Relaxed structures from a DFT study of the gas-phase ligand exchange Pt(MeCp)(CH3)3 + BCl3 → Pt(MeCp)(CH3)2Cl + BCl2CH3

They can include metastable forms and fragments. Learned potentials proposed many of the starting structures.

The reactants' complex (1 B, 9 C, 3 Cl, 16 H and 1 Pt atoms, singlet), relaxed in ωB97X-D3(BJ):
30
pbc="F F F"
Pt -0.19 -0.888 -0.899
C 0.63 -2.307 -2.097
H 0.593 -3.262 -1.553
H 1.68 -2.04 -2.288
H 0.095 -2.402 -3.051
C 0.008 0.411 -2.442
H 0.702 1.197 -2.104
H 0.423 -0.088 -3.329
H -0.959 0.861 -2.707
C -2.009 -1.375 -1.63
H -2.338 -2.297 -1.125
H -1.994 -1.544 -2.716
H -2.722 -0.565 -1.408
C 1.633 2.157 2.661
H 1.9 3.184 2.375
H 2.521 1.517 2.539
H 1.375 2.141 3.732
C 0.498 1.645 1.832
C -0.044 2.232 0.734
H 0.271 3.181 0.295
C -1.12 1.389 0.216
H -1.797 1.667 -0.594
C -1.229 0.27 0.999
H -2.067 -0.426 1.017
C -0.15 0.304 2.047
H -0.547 0.17 3.067
Cl 1.974 -1.324 3.2
B 0.917 -0.905 1.797
Cl -0.045 -2.441 1.171
Cl 1.99 -0.463 0.261
